Relaxed structures: Fm-3m CaF2(111) on Fm-3m LiF(100)

3 cells of CaF2(111) on 5 of LiF(100), with [10-1] along [001]; the film is strained by +3.4% and −0.5% in the plane and −1.2% along its normal. The learned potential PET-MAD placed the film on the substrate, for up to three pairs of terminations. DFT then relaxed up to 6 Å on each side of the interface, with the rest of the substrate held and the rest of the film rigid, and the same atoms of each slab alone.

The strained slab of Fm-3m CaF2(111) alone (18 Ca and 36 F atoms), relaxed in r2SCAN+rVV10:
54
Lattice="2.8046 2.8046 0 -8.4139 5.6093 0 0 0 30.24" pbc="T T F"
F -1.551 1.551 6.635
F -2.485 5.29 6.634
F -6.226 6.224 6.634
Ca -0.935 3.737 7.405
Ca -4.675 4.671 7.405
Ca -5.61 8.41 7.404
F 0.63 2.174 8.171
F -3.11 3.109 8.172
F -4.045 6.847 8.171
F -0.023 0.022 9.713
F -0.959 3.762 9.714
F -4.699 4.696 9.714
Ca 0.602 2.2 10.484
Ca -3.138 3.135 10.484
Ca -4.073 6.874 10.483
F -1.575 1.573 11.243
F -2.51 5.312 11.243
F -6.25 6.248 11.243
F 0.572 2.229 12.813
F -3.167 3.164 12.813
F -4.102 6.904 12.813
Ca -1.601 1.598 13.574
Ca -2.536 5.338 13.574
Ca -6.275 6.272 13.574
F -0.036 0.033 14.336
F -0.971 3.772 14.336
F -4.71 4.707 14.336
F -1.609 1.606 15.907
F -2.544 5.345 15.907
F -6.283 6.28 15.907
Ca -0.043 0.04 16.668
Ca -0.978 3.78 16.668
Ca -4.717 4.714 16.668
F 0.587 2.214 17.43
F -3.152 3.149 17.43
F -4.087 6.889 17.43
F -0.068 0.066 19.002
F -1.003 3.805 19.002
F -4.742 4.74 19.002
Ca 0.558 2.243 19.766
Ca -3.182 3.178 19.766
Ca -4.117 6.917 19.766
F -1.617 1.618 20.531
F -2.552 5.358 20.531
F -6.291 6.293 20.531
F 0.533 2.273 22.074
F -3.207 3.208 22.074
F -4.141 6.948 22.074
Ca -1.643 1.642 22.846
Ca -2.578 5.381 22.846
Ca -6.317 6.316 22.846
F -0.088 0.095 23.63
F -1.023 3.834 23.63
F -4.763 4.769 23.63
